Relaxed structures from a DFT study of the reaction In (adatom) + Si (top layer) → In (top layer) + Si (adatom) (incorporation of an adatom) on clean Si(001)-2×1

They can include metastable forms and reference structures, such as a clean host or a free molecule. Learned potentials proposed many of the starting structures, and made any amorphous part.

A slab (H32InSi112, net moment 1 μB), relaxed in r2SCAN+rVV10 with the first 64 atoms held:
145
Lattice="15.3748 0 0 0 15.3748 0 0 0 25" pbc="T T F"
H 1.922 0.789 6
H 5.766 0.789 6
H 9.609 0.789 6
H 13.453 0.789 6
H 1.922 3.055 6
H 5.766 3.055 6
H 9.609 3.055 6
H 13.453 3.055 6
H 1.922 4.633 6
H 5.766 4.633 6
H 9.609 4.633 6
H 13.453 4.633 6
H 1.922 6.899 6
H 5.766 6.899 6
H 9.609 6.899 6
H 13.453 6.899 6
H 1.922 8.476 6
H 5.766 8.476 6
H 9.609 8.476 6
H 13.453 8.476 6
H 1.922 10.742 6
H 5.766 10.742 6
H 9.609 10.742 6
H 13.453 10.742 6
H 1.922 12.32 6
H 5.766 12.32 6
H 9.609 12.32 6
H 13.453 12.32 6
H 1.922 14.586 6
H 5.766 14.586 6
H 9.609 14.586 6
H 13.453 14.586 6
Si 1.922 1.922 6.968
Si 5.766 1.922 6.968
Si 9.609 1.922 6.968
Si 13.453 1.922 6.968
Si 1.922 5.766 6.968
Si 5.766 5.766 6.968
Si 9.609 5.766 6.968
Si 13.453 5.766 6.968
Si 1.922 9.609 6.968
Si 5.766 9.609 6.968
Si 9.609 9.609 6.968
Si 13.453 9.609 6.968
Si 1.922 13.453 6.968
Si 5.766 13.453 6.968
Si 9.609 13.453 6.968
Si 13.453 13.453 6.968
Si 0 1.922 8.327
Si 3.844 1.922 8.327
Si 7.687 1.922 8.327
Si 11.531 1.922 8.327
Si 0 5.766 8.327
Si 3.844 5.766 8.327
Si 7.687 5.766 8.327
Si 11.531 5.766 8.327
Si 0 9.609 8.327
Si 3.844 9.609 8.327
Si 7.687 9.609 8.327
Si 11.531 9.609 8.327
Si 0 13.453 8.327
Si 3.844 13.453 8.327
Si 7.687 13.453 8.327
Si 11.531 13.453 8.327
Si 3.849 0.004 9.678
Si 7.618 -0.001 9.686
Si 15.324 0.011 9.66
Si 3.895 3.839 9.67
Si 7.693 3.842 9.709
Si 11.573 3.844 9.703
Si 15.342 3.836 9.691
Si 3.868 7.687 9.682
Si 7.659 7.694 9.704
Si 11.554 7.689 9.694
Si 15.314 7.689 9.68
Si 0.004 11.524 9.656
Si 3.894 11.538 9.664
Si 7.675 11.527 9.688
Si 11.576 11.531 9.683
Si 11.531 15.368 9.693
Si 1.884 0.005 10.938
Si 1.945 3.837 10.934
Si 1.897 7.685 10.934
Si 1.952 11.535 10.935
Si 9.646 3.839 11.03
Si 9.614 7.691 11.003
Si 9.629 11.515 10.979
Si 9.559 15.367 10.972
Si 5.717 0.019 11.126
Si 13.447 0.033 11.091
Si 5.777 3.83 11.112
Si 5.75 7.687 11.135
Si 13.435 7.684 11.145
Si 13.506 11.509 11.071
Si 5.771 11.558 11.102
Si 13.464 3.815 11.157
Si 1.913 1.922 12.272
Si 9.634 1.886 12.342
Si 1.918 5.761 12.256
Si 1.926 9.609 12.254
Si 9.669 9.613 12.35
Si 9.535 13.429 12.312
Si 1.901 13.455 12.26
Si 9.633 5.789 12.368
Si 13.537 13.452 12.39
Si 5.755 1.932 12.547
Si 5.728 5.741 12.51
Si 13.462 5.747 12.538
Si 5.708 9.646 12.489
Si 13.486 9.635 12.526
Si 5.71 13.473 12.518
Si 13.42 1.89 12.589
Si 11.529 13.466 13.561
Si 7.711 9.755 13.724
Si 0.093 1.803 13.805
Si 7.77 1.786 13.813
Si 3.731 2.036 13.805
Si 3.725 5.653 13.79
Si 7.703 5.707 13.802
Si 0.108 5.862 13.787
Si 0.119 9.501 13.785
Si 3.724 9.739 13.798
Si 3.707 13.362 13.789
Si 0.079 13.56 13.791
Si 7.668 13.721 13.836
Si 11.405 1.846 13.908
Si 11.489 5.721 13.853
Si 11.527 9.68 13.868
Si 8.573 11.737 14.439
Si 2.826 0.014 14.532
Si 0.982 3.832 14.536
Si 8.705 3.763 14.507
Si 2.859 7.694 14.517
Si 0.977 11.539 14.521
In 8.697 7.744 14.993
Si 10.86 11.684 15.03
Si 10.612 15.227 15.012
Si 11.267 7.702 15.129
Si 10.911 3.813 15.172
Si 0.635 7.683 15.24
Si 8.229 0.045 15.33
Si 3.208 3.848 15.262
Si 3.201 11.552 15.26
Si 0.6 15.364 15.262
Si 12.032 13.57 15.899

A slab (H32InSi112, net moment 1 μB), relaxed in r2SCAN+rVV10 with the first 64 atoms held:
145
Lattice="15.3748 0 0 0 15.3748 0 0 0 25" pbc="T T F"
H 1.922 0.789 6
H 5.766 0.789 6
H 9.609 0.789 6
H 13.453 0.789 6
H 1.922 3.055 6
H 5.766 3.055 6
H 9.609 3.055 6
H 13.453 3.055 6
H 1.922 4.633 6
H 5.766 4.633 6
H 9.609 4.633 6
H 13.453 4.633 6
H 1.922 6.899 6
H 5.766 6.899 6
H 9.609 6.899 6
H 13.453 6.899 6
H 1.922 8.476 6
H 5.766 8.476 6
H 9.609 8.476 6
H 13.453 8.476 6
H 1.922 10.742 6
H 5.766 10.742 6
H 9.609 10.742 6
H 13.453 10.742 6
H 1.922 12.32 6
H 5.766 12.32 6
H 9.609 12.32 6
H 13.453 12.32 6
H 1.922 14.586 6
H 5.766 14.586 6
H 9.609 14.586 6
H 13.453 14.586 6
Si 1.922 1.922 6.968
Si 5.766 1.922 6.968
Si 9.609 1.922 6.968
Si 13.453 1.922 6.968
Si 1.922 5.766 6.968
Si 5.766 5.766 6.968
Si 9.609 5.766 6.968
Si 13.453 5.766 6.968
Si 1.922 9.609 6.968
Si 5.766 9.609 6.968
Si 9.609 9.609 6.968
Si 13.453 9.609 6.968
Si 1.922 13.453 6.968
Si 5.766 13.453 6.968
Si 9.609 13.453 6.968
Si 13.453 13.453 6.968
Si 0 1.922 8.327
Si 3.844 1.922 8.327
Si 7.687 1.922 8.327
Si 11.531 1.922 8.327
Si 0 5.766 8.327
Si 3.844 5.766 8.327
Si 7.687 5.766 8.327
Si 11.531 5.766 8.327
Si 0 9.609 8.327
Si 3.844 9.609 8.327
Si 7.687 9.609 8.327
Si 11.531 9.609 8.327
Si 0 13.453 8.327
Si 3.844 13.453 8.327
Si 7.687 13.453 8.327
Si 11.531 13.453 8.327
Si 3.887 0.001 9.683
Si 7.651 0.004 9.69
Si 11.586 0 9.673
Si 15.37 0.004 9.691
Si 3.852 3.84 9.672
Si 7.659 3.835 9.667
Si 11.544 3.841 9.679
Si 15.327 3.841 9.678
Si 3.89 7.689 9.685
Si 7.695 7.695 9.683
Si 11.57 7.689 9.69
Si 15.353 7.693 9.679
Si 3.86 11.53 9.688
Si 7.631 11.526 9.698
Si 11.548 11.534 9.69
Si 15.335 11.527 9.695
Si 9.63 15.37 10.931
Si 1.954 0.023 10.982
Si 1.898 3.845 10.958
Si 9.595 3.869 10.964
Si 1.932 7.694 10.958
Si 9.634 7.689 11
Si 1.915 11.513 10.982
Si 9.589 11.514 10.968
Si 5.76 3.8 11.067
Si 13.429 3.835 11.109
Si 5.805 7.726 11.095
Si 13.467 7.712 11.115
Si 5.727 11.523 11.149
Si 13.435 11.538 11.129
Si 5.76 15.37 11.144
Si 13.476 15.357 11.118
Si 9.616 1.928 12.253
Si 1.964 1.956 12.322
Si 1.84 5.771 12.27
Si 1.919 9.582 12.328
Si 9.587 9.617 12.338
Si 1.93 13.456 12.282
Si 9.612 13.46 12.267
Si 5.802 5.747 12.363
Si 9.577 5.75 12.353
Si 5.699 1.924 12.545
Si 13.438 1.904 12.501
Si 13.401 5.769 12.472
Si 13.441 9.631 12.536
Si 13.453 13.454 12.547
Si 5.766 9.607 12.573
Si 5.749 13.451 12.554
Si 3.803 5.749 13.544
Si 7.742 1.884 13.734
Si 0.005 5.775 13.743
Si 11.438 1.801 13.777
Si 0.068 1.947 13.763
Si 7.673 5.696 13.781
Si 11.481 5.966 13.837
Si 11.459 9.483 13.846
Si 0.086 9.688 13.796
Si 7.763 9.779 13.83
Si 0.107 13.352 13.802
Si 7.782 13.352 13.795
Si 11.425 13.548 13.797
Si 3.731 13.552 13.825
Si 3.72 1.94 13.903
Si 3.756 9.477 13.873
Si 10.711 3.888 14.494
Si 10.534 11.512 14.527
Si 8.708 15.321 14.523
Si 2.828 11.517 14.569
Si 1.021 15.356 14.553
Si 8.42 3.795 14.839
Si 0.702 3.878 14.908
Si 0.635 7.696 14.886
Si 3.072 3.979 15.004
Si 3 7.51 15.017
In 8.747 7.708 14.989
Si 0.607 11.522 15.218
Si 8.312 11.579 15.25
Si 3.228 0.022 15.255
Si 10.929 15.372 15.265
Si 11.338 7.71 15.438
Si 4.334 5.776 15.898

A slab (H32InSi112, net moment 1 μB), relaxed in r2SCAN+rVV10 with the first 64 atoms held:
145
Lattice="15.3748 0 0 0 15.3748 0 0 0 25" pbc="T T F"
H 1.922 0.789 6
H 5.766 0.789 6
H 9.609 0.789 6
H 13.453 0.789 6
H 1.922 3.055 6
H 5.766 3.055 6
H 9.609 3.055 6
H 13.453 3.055 6
H 1.922 4.633 6
H 5.766 4.633 6
H 9.609 4.633 6
H 13.453 4.633 6
H 1.922 6.899 6
H 5.766 6.899 6
H 9.609 6.899 6
H 13.453 6.899 6
H 1.922 8.476 6
H 5.766 8.476 6
H 9.609 8.476 6
H 13.453 8.476 6
H 1.922 10.742 6
H 5.766 10.742 6
H 9.609 10.742 6
H 13.453 10.742 6
H 1.922 12.32 6
H 5.766 12.32 6
H 9.609 12.32 6
H 13.453 12.32 6
H 1.922 14.586 6
H 5.766 14.586 6
H 9.609 14.586 6
H 13.453 14.586 6
Si 1.922 1.922 6.968
Si 5.766 1.922 6.968
Si 9.609 1.922 6.968
Si 13.453 1.922 6.968
Si 1.922 5.766 6.968
Si 5.766 5.766 6.968
Si 9.609 5.766 6.968
Si 13.453 5.766 6.968
Si 1.922 9.609 6.968
Si 5.766 9.609 6.968
Si 9.609 9.609 6.968
Si 13.453 9.609 6.968
Si 1.922 13.453 6.968
Si 5.766 13.453 6.968
Si 9.609 13.453 6.968
Si 13.453 13.453 6.968
Si 0 1.922 8.327
Si 3.844 1.922 8.327
Si 7.687 1.922 8.327
Si 11.531 1.922 8.327
Si 0 5.766 8.327
Si 3.844 5.766 8.327
Si 7.687 5.766 8.327
Si 11.531 5.766 8.327
Si 0 9.609 8.327
Si 3.844 9.609 8.327
Si 7.687 9.609 8.327
Si 11.531 9.609 8.327
Si 0 13.453 8.327
Si 3.844 13.453 8.327
Si 7.687 13.453 8.327
Si 11.531 13.453 8.327
Si 3.864 0 9.688
Si 11.547 0 9.69
Si 15.309 -0.001 9.685
Si 3.899 3.836 9.669
Si 11.584 3.848 9.696
Si 15.351 3.843 9.689
Si 7.693 3.852 9.705
Si 3.867 7.684 9.682
Si 7.641 7.686 9.692
Si 11.544 7.686 9.686
Si 15.336 7.676 9.656
Si 3.887 11.54 9.666
Si 7.659 11.535 9.684
Si 11.57 11.53 9.686
Si 15.364 11.541 9.669
Si 7.64 15.369 9.7
Si 1.951 3.836 10.935
Si 1.898 7.68 10.933
Si 1.944 11.53 10.938
Si 1.891 15.372 10.94
Si 9.597 0 10.981
Si 9.656 3.896 11.011
Si 9.588 7.694 10.98
Si 9.615 11.545 10.966
Si 5.78 3.819 11.114
Si 13.459 7.648 11.082
Si 5.744 7.68 11.136
Si 5.759 11.559 11.109
Si 13.484 11.554 11.097
Si 5.741 15.372 11.149
Si 13.421 15.372 11.148
Si 13.473 3.842 11.151
Si 1.924 1.918 12.267
Si 9.624 1.938 12.301
Si 1.923 5.759 12.259
Si 1.888 9.602 12.255
Si 9.504 9.628 12.287
Si 9.601 13.443 12.324
Si 1.917 13.45 12.268
Si 9.671 5.826 12.383
Si 13.507 9.595 12.4
Si 5.724 5.726 12.506
Si 5.671 9.64 12.483
Si 5.77 1.919 12.558
Si 13.452 1.917 12.559
Si 13.459 5.767 12.555
Si 13.453 13.443 12.554
Si 5.762 13.453 12.562
Si 11.479 9.557 13.555
Si 7.636 9.747 13.747
Si 0.109 1.814 13.803
Si 7.793 1.773 13.832
Si 3.738 2.025 13.806
Si 11.44 2.03 13.84
Si 3.727 5.647 13.799
Si 7.716 5.632 13.767
Si 0.112 5.872 13.789
Si 0.064 9.501 13.781
Si 3.691 9.725 13.783
Si 3.727 13.338 13.807
Si 0.102 13.562 13.8
Si 7.793 13.556 13.822
Si 11.499 5.803 13.919
Si 11.448 13.349 13.857
Si 8.75 3.741 14.527
Si 0.991 3.845 14.536
Si 2.838 7.684 14.516
Si 0.954 11.522 14.528
Si 2.849 15.37 14.538
Si 10.517 0.006 14.585
In 8.594 7.719 14.927
Si 8.378 11.587 14.904
Si 10.753 11.379 15.022
Si 0.609 7.693 15.241
Si 11.148 7.826 15.196
Si 0.625 -0.001 15.262
Si 3.214 3.839 15.265
Si 10.954 3.878 15.271
Si 3.181 11.523 15.263
Si 8.295 15.356 15.268
Si 12.328 9.811 15.827
